Relaxed structures from a DFT study of these cases:
- the reaction Zn(SCH3)* + F* + CH3SH(g) → Zn(SCH3)2* + HF(g) at a top Zn atom (originally bonded to 4 F and 1 O) on fluorinated wurtzite ZnO(10-10), with 11.9 F per nm²
- the reaction Zn(SCH3)2* → Zn vacancy + Zn(SCH3)2(g) at a top Zn atom (originally bonded to 4 F and 1 O) on fluorinated wurtzite ZnO(10-10), with 11.9 F per nm²
- the reaction Zn* + 2 F* → Zn vacancy + ZnF2(g) at a top Zn atom (originally bonded to 4 F and 1 O) on fluorinated wurtzite ZnO(10-10), with 11.9 F per nm²
- the reaction Zn* + 2 F* + 2 CH3SH(g) → Zn vacancy + Zn(SCH3)2(g) + 2 HF(g) at a top Zn atom (originally bonded to 4 F and 1 O) on fluorinated wurtzite ZnO(10-10), with 11.9 F per nm²
- a top Zn atom (originally bonded to 4 F and 1 O) carrying 1 SCH3 (the surface has 1 F fewer) on fluorinated wurtzite ZnO(10-10), with 11.9 F per nm²
- a top Zn atom (originally bonded to 4 F and 1 O) carrying 2 SCH3 (the surface has 2 F fewer) on fluorinated wurtzite ZnO(10-10), with 11.9 F per nm²

They can include metastable forms and reference structures, such as a clean host or a free molecule. Learned potentials proposed many of the starting structures, and made any amorphous part.

A slab (2 C, 30 F, 6 H, 48 O, 2 S and 64 Zn atoms), relaxed in r2SCAN+rVV10 with the first 72 atoms held:
152
Lattice="12.232 0 0 -5.4269 10.9622 0 0 0 32.5" pbc="T T F"
F 7.604 2.604 6
F 3.189 5.344 6
F -1.225 8.085 6
F 6.592 10.825 6
F 5.708 0.108 6.566
F 1.293 2.848 6.566
F 9.11 5.589 6.566
F 4.696 8.329 6.566
Zn 0.763 1.065 7.164
Zn 8.58 3.806 7.164
Zn 4.166 6.546 7.164
Zn -0.249 9.287 7.164
Zn 6.806 1.475 7.353
Zn 2.391 4.216 7.353
Zn -2.023 6.957 7.353
Zn 5.794 9.697 7.353
O 2.419 0.333 7.753
O 10.237 3.073 7.753
O 5.822 5.814 7.753
O 1.407 8.554 7.753
F 8.484 0.379 7.923
F 4.069 3.119 7.923
F -0.345 5.86 7.923
F 7.472 8.6 7.923
O 11.643 0.29 8.563
Zn 10.093 1.431 8.645
O 7.228 3.031 8.563
Zn 5.678 4.171 8.645
O 2.813 5.771 8.563
Zn 1.264 6.912 8.645
O -1.601 8.512 8.563
Zn -3.151 9.652 8.645
Zn 3.641 1.34 8.679
Zn -0.774 4.081 8.679
Zn 7.043 6.822 8.679
Zn 2.629 9.562 8.679
F 5.519 0.695 8.988
F 1.105 3.436 8.988
F 8.922 6.176 8.988
F 4.507 8.917 8.988
Zn 12.2 0.006 10.413
Zn 7.785 2.747 10.413
Zn 3.371 5.487 10.413
Zn -1.044 8.228 10.413
O 9.46 1.704 10.505
O 5.045 4.444 10.505
O 0.63 7.185 10.505
O -3.784 9.925 10.505
O 3.331 1.725 10.573
O -1.083 4.466 10.573
O 6.734 7.206 10.573
O 2.319 9.947 10.573
Zn 6.114 0.017 10.766
Zn 1.699 2.757 10.766
Zn -2.716 5.498 10.766
Zn 5.102 8.238 10.766
Zn 9.171 0.023 11.44
Zn 10.832 2.724 11.447
Zn 4.756 2.763 11.44
Zn 0.342 5.504 11.44
Zn 6.417 5.465 11.447
Zn -4.073 8.244 11.44
Zn 2.002 8.205 11.447
Zn -2.412 10.946 11.447
O 0.27 1.677 11.48
O 6.446 1.766 11.519
O 8.087 4.417 11.48
O 2.031 4.507 11.519
O -2.384 7.247 11.519
O 3.673 7.158 11.48
O -0.742 9.898 11.48
O 5.433 9.988 11.519
O 2.485 0.294 13.345
O 8.661 0.381 13.307
Zn 0.805 1.337 13.349
O 10.294 3.03 13.333
O 4.244 3.126 13.309
Zn 8.614 4.068 13.349
O 5.884 5.776 13.342
O -0.16 5.87 13.317
Zn 4.196 6.8 13.342
O 1.466 8.501 13.347
O 7.665 8.613 13.311
Zn -0.208 9.549 13.348
Zn 6.984 1.402 13.374
Zn 2.569 4.152 13.374
Zn -1.834 6.894 13.374
Zn 5.991 9.638 13.368
Zn 7.328 6.852 14.038
Zn 2.907 9.585 14.034
Zn 3.915 1.379 14.064
Zn -0.517 4.123 14.062
O 5.551 0.337 14.222
O 1.132 3.093 14.216
O 8.963 5.823 14.197
O 4.553 8.559 14.186
O 11.679 0.342 14.329
O 7.257 3.069 14.323
O 2.835 5.822 14.332
Zn 9.996 1.369 14.407
Zn 5.586 4.106 14.418
O -1.546 8.55 14.354
Zn -3.226 9.583 14.422
Zn 1.152 6.846 14.463
F 3.294 2.031 15.846
F -1.151 4.693 15.84
F 6.759 7.528 15.826
F 2.319 10.227 15.821
Zn 1.416 2.756 16.114
Zn 9.264 5.459 16.106
Zn 4.88 8.187 16.066
Zn 0.454 10.915 16.115
Zn 0.098 0.071 16.174
Zn 7.893 2.818 16.185
O 4.981 4.393 16.248
Zn 3.45 5.557 16.179
Zn -0.885 8.258 16.202
O 9.429 1.658 16.257
O 0.66 7.118 16.342
O -3.788 9.884 16.27
F 5.299 9.952 16.849
F 6.278 1.743 16.879
F -2.544 7.24 16.865
F 1.884 4.493 16.96
O 7.94 4.514 16.961
O 0.244 1.709 17.067
O 3.69 7.202 17.057
O -0.764 9.923 17.071
Zn 9.065 0.102 17.432
Zn 4.601 2.84 17.45
Zn 8.028 8.319 17.465
Zn 10.794 2.418 17.623
Zn 6.313 5.229 17.617
Zn -2.435 10.667 17.614
Zn 0.303 5.695 17.714
Zn 2.107 7.961 17.769
F 3.539 1.462 18.278
F 6.897 6.986 18.27
F 2.495 9.815 18.275
S -1.359 4.427 18.661
F 9.982 1.081 18.815
F 5.381 3.999 18.805
F -3.328 9.41 18.817
H -0.52 8.642 19.127
S 1.167 6.901 19.534
C -0.325 7.91 19.909
H -1.187 7.254 20.022
H 0.286 3.473 20.184
C -0.686 3.949 20.291
H -1.394 3.257 20.741
H -0.135 8.429 20.845
H -0.594 4.843 20.902

A slab (2 C, 30 F, 6 H, 48 O, 2 S and 64 Zn atoms), relaxed in r2SCAN+rVV10 with the first 72 atoms held:
152
Lattice="12.232 0 0 -5.4269 10.9622 0 0 0 32.5" pbc="T T F"
F 7.604 2.604 6
F 3.189 5.344 6
F -1.225 8.085 6
F 6.592 10.825 6
F 5.708 0.108 6.566
F 1.293 2.848 6.566
F 9.11 5.589 6.566
F 4.696 8.329 6.566
Zn 0.763 1.065 7.164
Zn 8.58 3.806 7.164
Zn 4.166 6.546 7.164
Zn -0.249 9.287 7.164
Zn 6.806 1.475 7.353
Zn 2.391 4.216 7.353
Zn -2.023 6.957 7.353
Zn 5.794 9.697 7.353
O 2.419 0.333 7.753
O 10.237 3.073 7.753
O 5.822 5.814 7.753
O 1.407 8.554 7.753
F 8.484 0.379 7.923
F 4.069 3.119 7.923
F -0.345 5.86 7.923
F 7.472 8.6 7.923
O 11.643 0.29 8.563
Zn 10.093 1.431 8.645
O 7.228 3.031 8.563
Zn 5.678 4.171 8.645
O 2.813 5.771 8.563
Zn 1.264 6.912 8.645
O -1.601 8.512 8.563
Zn -3.151 9.652 8.645
Zn 3.641 1.34 8.679
Zn -0.774 4.081 8.679
Zn 7.043 6.822 8.679
Zn 2.629 9.562 8.679
F 5.519 0.695 8.988
F 1.105 3.436 8.988
F 8.922 6.176 8.988
F 4.507 8.917 8.988
Zn 12.2 0.006 10.413
Zn 7.785 2.747 10.413
Zn 3.371 5.487 10.413
Zn -1.044 8.228 10.413
O 9.46 1.704 10.505
O 5.045 4.444 10.505
O 0.63 7.185 10.505
O -3.784 9.925 10.505
O 3.331 1.725 10.573
O -1.083 4.466 10.573
O 6.734 7.206 10.573
O 2.319 9.947 10.573
Zn 6.114 0.017 10.766
Zn 1.699 2.757 10.766
Zn -2.716 5.498 10.766
Zn 5.102 8.238 10.766
Zn 9.171 0.023 11.44
Zn 10.832 2.724 11.447
Zn 4.756 2.763 11.44
Zn 0.342 5.504 11.44
Zn 6.417 5.465 11.447
Zn -4.073 8.244 11.44
Zn 2.002 8.205 11.447
Zn -2.412 10.946 11.447
O 0.27 1.677 11.48
O 6.446 1.766 11.519
O 8.087 4.417 11.48
O 2.031 4.507 11.519
O -2.384 7.247 11.519
O 3.673 7.158 11.48
O -0.742 9.898 11.48
O 5.433 9.988 11.519
O 2.489 0.3 13.345
O 8.657 0.365 13.317
O 10.287 3.019 13.316
O 4.248 3.125 13.309
Zn 8.62 4.069 13.348
O -0.183 5.846 13.304
O 5.882 5.784 13.339
Zn 4.197 6.81 13.341
O 7.659 8.623 13.309
Zn -0.208 9.546 13.348
Zn 0.81 1.344 13.35
Zn 6.992 1.409 13.373
Zn 2.576 4.155 13.373
Zn -1.835 6.901 13.377
O 1.469 8.495 13.357
Zn 5.984 9.647 13.37
Zn 7.335 6.856 14.022
Zn 3.927 1.375 14.065
Zn -0.528 4.11 14.069
Zn 2.886 9.588 14.083
O 5.568 0.333 14.224
O 1.138 3.102 14.218
O 8.963 5.825 14.194
O 4.545 8.565 14.205
O 11.681 0.349 14.332
O 7.26 3.075 14.325
O 2.844 5.828 14.339
Zn 9.994 1.375 14.4
Zn 5.588 4.112 14.413
Zn 1.136 6.82 14.44
O -1.55 8.558 14.351
Zn -3.225 9.588 14.424
F 3.303 2.024 15.846
F -1.289 4.471 15.84
F 6.793 7.517 15.822
F 2.346 10.22 15.911
Zn 1.436 2.776 16.116
Zn 9.238 5.464 16.104
Zn 4.926 8.194 16.06
Zn 0.465 10.915 16.114
Zn 0.116 0.102 16.176
O 9.428 1.686 16.244
Zn 7.882 2.839 16.195
O 4.984 4.4 16.238
Zn 3.44 5.56 16.179
Zn -0.862 8.24 16.203
O 0.533 6.962 16.259
O -3.785 9.899 16.273
F 6.277 1.744 16.886
F -2.56 7.236 16.864
F 5.333 9.955 16.86
F 1.936 4.48 17.01
O 7.926 4.524 16.995
O 0.243 1.744 17.059
O 3.847 7.147 17.13
O -0.754 9.911 17.059
Zn 9.134 0.151 17.434
Zn 4.601 2.855 17.446
Zn 8.039 8.329 17.47
Zn 10.799 2.507 17.571
Zn 6.293 5.263 17.615
Zn -2.418 10.667 17.604
Zn 0.321 5.731 17.712
Zn 2.546 7.919 18.198
F 3.563 1.457 18.276
F 6.878 7.023 18.277
F 2.762 9.804 18.438
S -1.302 4.468 18.707
F 10.011 1.177 18.808
F 5.33 4.046 18.804
F -3.302 9.413 18.819
H -0.314 8.71 19.038
S 1.216 6.868 19.598
C -0.158 8.053 19.891
H 0.417 3.398 20.063
H -1.062 7.477 20.085
C -0.538 3.878 20.259
H -1.227 3.164 20.702
H 0.096 8.644 20.767
H -0.398 4.726 20.924

A slab (2 C, 30 F, 6 H, 48 O, 2 S and 64 Zn atoms), relaxed in r2SCAN+rVV10 with the first 72 atoms held:
152
Lattice="12.232 0 0 -5.4269 10.9622 0 0 0 32.5" pbc="T T F"
F 7.604 2.604 6
F 3.189 5.344 6
F -1.225 8.085 6
F 6.592 10.825 6
F 5.708 0.108 6.566
F 1.293 2.848 6.566
F 9.11 5.589 6.566
F 4.696 8.329 6.566
Zn 0.763 1.065 7.164
Zn 8.58 3.806 7.164
Zn 4.166 6.546 7.164
Zn -0.249 9.287 7.164
Zn 6.806 1.475 7.353
Zn 2.391 4.216 7.353
Zn -2.023 6.957 7.353
Zn 5.794 9.697 7.353
O 2.419 0.333 7.753
O 10.237 3.073 7.753
O 5.822 5.814 7.753
O 1.407 8.554 7.753
F 8.484 0.379 7.923
F 4.069 3.119 7.923
F -0.345 5.86 7.923
F 7.472 8.6 7.923
O 11.643 0.29 8.563
Zn 10.093 1.431 8.645
O 7.228 3.031 8.563
Zn 5.678 4.171 8.645
O 2.813 5.771 8.563
Zn 1.264 6.912 8.645
O -1.601 8.512 8.563
Zn -3.151 9.652 8.645
Zn 3.641 1.34 8.679
Zn -0.774 4.081 8.679
Zn 7.043 6.822 8.679
Zn 2.629 9.562 8.679
F 5.519 0.695 8.988
F 1.105 3.436 8.988
F 8.922 6.176 8.988
F 4.507 8.917 8.988
Zn 12.2 0.006 10.413
Zn 7.785 2.747 10.413
Zn 3.371 5.487 10.413
Zn -1.044 8.228 10.413
O 9.46 1.704 10.505
O 5.045 4.444 10.505
O 0.63 7.185 10.505
O -3.784 9.925 10.505
O 3.331 1.725 10.573
O -1.083 4.466 10.573
O 6.734 7.206 10.573
O 2.319 9.947 10.573
Zn 6.114 0.017 10.766
Zn 1.699 2.757 10.766
Zn -2.716 5.498 10.766
Zn 5.102 8.238 10.766
Zn 9.171 0.023 11.44
Zn 10.832 2.724 11.447
Zn 4.756 2.763 11.44
Zn 0.342 5.504 11.44
Zn 6.417 5.465 11.447
Zn -4.073 8.244 11.44
Zn 2.002 8.205 11.447
Zn -2.412 10.946 11.447
O 0.27 1.677 11.48
O 6.446 1.766 11.519
O 8.087 4.417 11.48
O 2.031 4.507 11.519
O -2.384 7.247 11.519
O 3.673 7.158 11.48
O -0.742 9.898 11.48
O 5.433 9.988 11.519
O 2.485 0.291 13.344
O 8.661 0.38 13.307
Zn 0.806 1.332 13.346
O 10.293 3.029 13.332
O 4.242 3.129 13.308
O 5.883 5.779 13.342
O -0.157 5.875 13.318
Zn 4.195 6.803 13.343
O 1.465 8.502 13.349
O 7.665 8.609 13.312
Zn -0.21 9.549 13.348
Zn 6.984 1.4 13.372
Zn 8.615 4.073 13.351
Zn 2.569 4.156 13.374
Zn -1.837 6.892 13.377
Zn 5.991 9.635 13.368
Zn -0.514 4.122 14.049
Zn 7.334 6.847 14.043
Zn 2.903 9.587 14.039
Zn 3.913 1.38 14.06
O 5.549 0.339 14.22
O 1.133 3.09 14.211
O 8.968 5.82 14.209
O 4.549 8.561 14.189
O 11.678 0.341 14.328
O 7.256 3.067 14.316
O 2.825 5.829 14.33
Zn 9.996 1.368 14.405
Zn 5.589 4.106 14.414
O -1.541 8.546 14.359
Zn -3.222 9.579 14.422
Zn 1.142 6.855 14.471
F 3.293 2.027 15.842
F -1.137 4.706 15.819
F 6.755 7.526 15.827
F 2.304 10.223 15.827
Zn 1.414 2.747 16.106
Zn 9.279 5.46 16.13
Zn 4.88 8.189 16.067
Zn 0.439 10.923 16.114
Zn 0.102 0.069 16.172
Zn 7.891 2.814 16.178
O 4.974 4.393 16.242
Zn 3.447 5.561 16.168
Zn -0.895 8.27 16.218
O 9.425 1.654 16.256
O -3.788 9.885 16.265
O 0.664 7.139 16.363
F 6.269 1.75 16.881
O 7.915 4.517 16.932
F -2.563 7.261 16.857
F 5.301 9.953 16.85
F 1.89 4.483 16.951
O 0.241 1.708 17.067
O 3.702 7.195 17.064
O -0.775 9.936 17.078
Zn 9.064 0.101 17.429
Zn 4.591 2.845 17.444
Zn 8.01 8.329 17.465
Zn 10.796 2.409 17.631
Zn 6.305 5.237 17.598
Zn -2.44 10.668 17.638
Zn 0.334 5.695 17.73
Zn 2.098 7.962 17.751
F 3.519 1.483 18.283
F 6.877 6.99 18.269
F 2.529 9.791 18.279
S -1.416 4.478 18.548
F 9.965 1.093 18.82
F 5.35 4.027 18.804
F -3.397 9.449 18.82
H 3.518 5.855 19.219
S 1.286 6.805 19.546
H 2.411 4.693 19.988
C 2.724 5.735 19.951
C -1.083 4.19 20.317
H -0.193 3.579 20.446
H 10.285 3.677 20.732
H -0.95 5.155 20.797
H 3.088 6.039 20.929

A slab (2 C, 30 F, 6 H, 48 O, 2 S and 64 Zn atoms), relaxed in r2SCAN+rVV10 with the first 72 atoms held:
152
Lattice="12.232 0 0 -5.4269 10.9622 0 0 0 32.5" pbc="T T F"
F 7.604 2.604 6
F 3.189 5.344 6
F -1.225 8.085 6
F 6.592 10.825 6
F 5.708 0.108 6.566
F 1.293 2.848 6.566
F 9.11 5.589 6.566
F 4.696 8.329 6.566
Zn 0.763 1.065 7.164
Zn 8.58 3.806 7.164
Zn 4.166 6.546 7.164
Zn -0.249 9.287 7.164
Zn 6.806 1.475 7.353
Zn 2.391 4.216 7.353
Zn -2.023 6.957 7.353
Zn 5.794 9.697 7.353
O 2.419 0.333 7.753
O 10.237 3.073 7.753
O 5.822 5.814 7.753
O 1.407 8.554 7.753
F 8.484 0.379 7.923
F 4.069 3.119 7.923
F -0.345 5.86 7.923
F 7.472 8.6 7.923
O 11.643 0.29 8.563
Zn 10.093 1.431 8.645
O 7.228 3.031 8.563
Zn 5.678 4.171 8.645
O 2.813 5.771 8.563
Zn 1.264 6.912 8.645
O -1.601 8.512 8.563
Zn -3.151 9.652 8.645
Zn 3.641 1.34 8.679
Zn -0.774 4.081 8.679
Zn 7.043 6.822 8.679
Zn 2.629 9.562 8.679
F 5.519 0.695 8.988
F 1.105 3.436 8.988
F 8.922 6.176 8.988
F 4.507 8.917 8.988
Zn 12.2 0.006 10.413
Zn 7.785 2.747 10.413
Zn 3.371 5.487 10.413
Zn -1.044 8.228 10.413
O 9.46 1.704 10.505
O 5.045 4.444 10.505
O 0.63 7.185 10.505
O -3.784 9.925 10.505
O 3.331 1.725 10.573
O -1.083 4.466 10.573
O 6.734 7.206 10.573
O 2.319 9.947 10.573
Zn 6.114 0.017 10.766
Zn 1.699 2.757 10.766
Zn -2.716 5.498 10.766
Zn 5.102 8.238 10.766
Zn 9.171 0.023 11.44
Zn 10.832 2.724 11.447
Zn 4.756 2.763 11.44
Zn 0.342 5.504 11.44
Zn 6.417 5.465 11.447
Zn -4.073 8.244 11.44
Zn 2.002 8.205 11.447
Zn -2.412 10.946 11.447
O 0.27 1.677 11.48
O 6.446 1.766 11.519
O 8.087 4.417 11.48
O 2.031 4.507 11.519
O -2.384 7.247 11.519
O 3.673 7.158 11.48
O -0.742 9.898 11.48
O 5.433 9.988 11.519
O 2.483 0.289 13.343
O 8.656 0.381 13.306
Zn 0.804 1.327 13.344
O 10.285 3.028 13.325
O 4.246 3.129 13.31
O -0.161 5.883 13.305
Zn 4.209 6.804 13.341
O 1.461 8.511 13.342
O 7.663 8.592 13.32
Zn -0.215 9.554 13.345
Zn 6.979 1.401 13.369
Zn 8.613 4.09 13.364
Zn 2.578 4.158 13.371
O 5.897 5.784 13.352
Zn -1.85 6.888 13.385
Zn 5.993 9.624 13.368
Zn -0.505 4.116 14.003
Zn 2.897 9.59 14.034
Zn 3.905 1.386 14.066
Zn 7.357 6.829 14.088
O 5.543 0.342 14.22
O 1.14 3.087 14.198
O 4.541 8.566 14.192
O 11.67 0.34 14.325
O 7.249 3.067 14.303
O 2.829 5.835 14.323
O 8.993 5.81 14.261
Zn 9.988 1.373 14.4
Zn 5.588 4.113 14.426
Zn 1.144 6.857 14.447
O -1.548 8.555 14.351
Zn -3.232 9.58 14.42
F -1.068 4.671 15.786
F 6.733 7.564 15.839
F 2.307 10.221 15.832
F 3.263 2.012 15.851
Zn 1.392 2.766 16.097
Zn 4.849 8.208 16.073
Zn 0.439 10.931 16.109
Zn 0.086 0.081 16.167
Zn 7.878 2.832 16.168
O 4.929 4.389 16.241
Zn 9.347 5.427 16.215
Zn 3.422 5.574 16.171
Zn -0.888 8.281 16.198
O 9.408 1.666 16.251
O 0.674 7.155 16.332
O -3.797 9.905 16.267
O 7.838 4.56 16.85
F -2.563 7.291 16.843
F 6.266 1.753 16.88
F 5.275 9.976 16.863
F 1.845 4.51 16.956
O 0.227 1.721 17.067
O 3.687 7.202 17.081
O -0.762 9.936 17.084
Zn 9.033 0.121 17.427
Zn 4.582 2.845 17.452
Zn 8.002 8.335 17.45
Zn 10.784 2.402 17.632
Zn 6.258 5.26 17.595
Zn -2.441 10.671 17.613
Zn 0.331 5.738 17.707
Zn 2.095 7.977 17.764
F 3.538 1.462 18.288
F 6.898 6.989 18.282
F 2.496 9.819 18.296
S -1.504 4.547 18.383
F 9.903 1.145 18.83
F 5.358 4.02 18.802
F -3.346 9.413 18.813
H -0.265 8.958 19.39
S 1.107 6.94 19.543
H -1.282 7.508 19.454
C -0.384 7.98 19.849
C -1.74 4.602 20.185
H -2.51 5.336 20.412
H 10.174 3.617 20.518
H -0.8 4.876 20.661
H -0.48 8.085 20.927

A molecule (2 C, 6 H, 2 S and 1 Zn atoms), relaxed in r2SCAN+rVV10:
11
pbc="F F F"
Zn -0.036 0.029 -1.07
S -1.722 1.325 -1.015
C -1.263 2.493 0.322
H -2.049 3.245 0.349
H -1.223 1.993 1.287
H -0.316 2.986 0.118
S 1.656 -1.257 -1.178
C 1.276 -2.506 0.109
H 2.106 -3.211 0.098
H 1.215 -2.055 1.096
H 0.358 -3.043 -0.114
